Relaxed structures from a DFT study of the reaction PH3(g) → PH2* + H* (dissociative adsorption; PH2 goes to the Ga atom and H to the As atom) at two top atoms that surface each other across a trough (bare Ga and bare As) on clean GaAs(110)

They can include metastable forms and reference structures, such as a clean host or a free molecule. Learned potentials proposed many of the starting structures, and made any amorphous part.

A slab (As30Ga30H15P), relaxed in r2SCAN+rVV10 with the first 24 atoms held:
76
Lattice="11.9806 0 0 0 11.2954 0 0 0 25" pbc="T T F"
H 0 0.529 6.033
H 3.994 0.529 6.033
H 7.987 0.529 6.033
H 1.997 3.73 6
H 5.99 3.73 6
H 9.984 3.73 6
H 0 6.176 6.033
H 3.994 6.176 6.033
H 7.987 6.176 6.033
H 1.997 9.378 6
H 5.99 9.378 6
H 9.984 9.378 6
As 0 1.412 7.282
As 3.994 1.412 7.282
As 7.987 1.412 7.282
Ga 1.997 2.824 7.282
Ga 5.99 2.824 7.282
Ga 9.984 2.824 7.282
As 0 7.06 7.282
As 3.994 7.06 7.282
As 7.987 7.06 7.282
Ga 1.997 8.472 7.282
Ga 5.99 8.472 7.282
Ga 9.984 8.472 7.282
Ga 0.001 5.571 9.24
Ga 3.996 5.571 9.24
Ga 7.983 5.571 9.24
Ga 0 11.222 9.243
Ga 3.992 11.223 9.245
Ga 7.988 11.223 9.244
As 1.998 4.161 9.293
As 5.99 4.156 9.294
As 9.983 4.162 9.293
As 1.996 9.809 9.292
As 5.99 9.812 9.291
As 9.985 9.809 9.291
As 3.991 1.318 11.27
As 7.987 1.317 11.267
As 11.979 1.318 11.268
Ga 1.996 2.739 11.263
Ga 5.989 2.736 11.266
Ga 9.982 2.74 11.262
As 0.003 6.959 11.267
As 3.995 6.963 11.266
As 7.986 6.967 11.262
Ga 1.998 8.383 11.257
Ga 5.988 8.391 11.259
Ga 9.988 8.38 11.253
As 2.002 9.826 13.246
As 5.988 9.84 13.247
As 9.98 9.814 13.244
As 2 4.17 13.264
As 5.992 4.151 13.252
As 9.978 4.169 13.264
Ga 4.007 5.582 13.322
Ga 7.971 5.584 13.313
Ga 11.979 5.583 13.329
Ga 7.993 11.248 13.333
Ga 11.979 11.232 13.325
Ga 3.992 11.264 13.348
Ga 2.005 2.333 14.831
Ga 9.987 2.325 14.825
Ga 1.974 8.001 14.811
Ga 5.979 8.011 14.805
Ga 9.985 7.989 14.813
Ga 6.01 2.494 15.029
As 0.006 1.141 15.481
As 8 1.132 15.476
As 4.003 1.16 15.494
As 3.98 6.824 15.467
As 7.972 6.812 15.466
As 11.973 6.794 15.49
P 6.157 3.818 17.132
H 5.374 4.964 17.38
H 7.425 4.277 17.538
H 5.811 3.03 18.25
